Relaxed crystal structures

LaBr2F (P63/mmc), relaxed in r2SCAN+rVV10:
{"group": "P6_3/mmc", "cell": {"a": 4.202, "c": 13.97}, "sites": [["La", "2b", 0, 0, 0.25], ["Br", "4f", "1/3", "2/3", 0.6094], ["F", "2c", "1/3", "2/3", 0.25]]}

Li2BeC (P63/mmc), relaxed in r2SCAN+rVV10:
{"group": "P6_3/mmc", "cell": {"a": 3.255, "c": 7.193}, "sites": [["C", "2c", "1/3", "2/3", 0.25], ["Be", "2b", 0, 0, 0.25], ["Li", "4f", "1/3", "2/3", 0.5879]]}

ZrOCl2 (P63/mmc), relaxed in r2SCAN+rVV10:
{"group": "P6_3/mmc", "cell": {"a": 3.572, "c": 13.491}, "sites": [["Zr", "2b", 0, 0, 0.25], ["Cl", "4f", "1/3", "2/3", 0.6111], ["O", "2c", "1/3", "2/3", 0.25]]}

LaBr2F (P63/mmc), relaxed in r2SCAN:
{"group": "P6_3/mmc", "cell": {"a": 4.222, "c": 14.601}, "sites": [["La", "2b", 0, 0, 0.25], ["Br", "4f", "1/3", "2/3", 0.6152], ["F", "2c", "1/3", "2/3", 0.25]]}

Li3N (P63/mmc), relaxed in r2SCAN+rVV10:
{"group": "P6_3/mmc", "cell": {"a": 3.516, "c": 6.257}, "sites": [["N", "2c", "1/3", "2/3", 0.25], ["Li", "2b", 0, 0, 0.25], ["Li", "4f", "1/3", "2/3", 0.5774]]}

ScHCl2 (P63/mmc), relaxed in r2SCAN:
{"group": "P6_3/mmc", "cell": {"a": 3.479, "c": 13.449}, "sites": [["Sc", "2b", 0, 0, 0.25], ["Cl", "4f", "1/3", "2/3", 0.6238], ["H", "2c", "1/3", "2/3", 0.25]]}
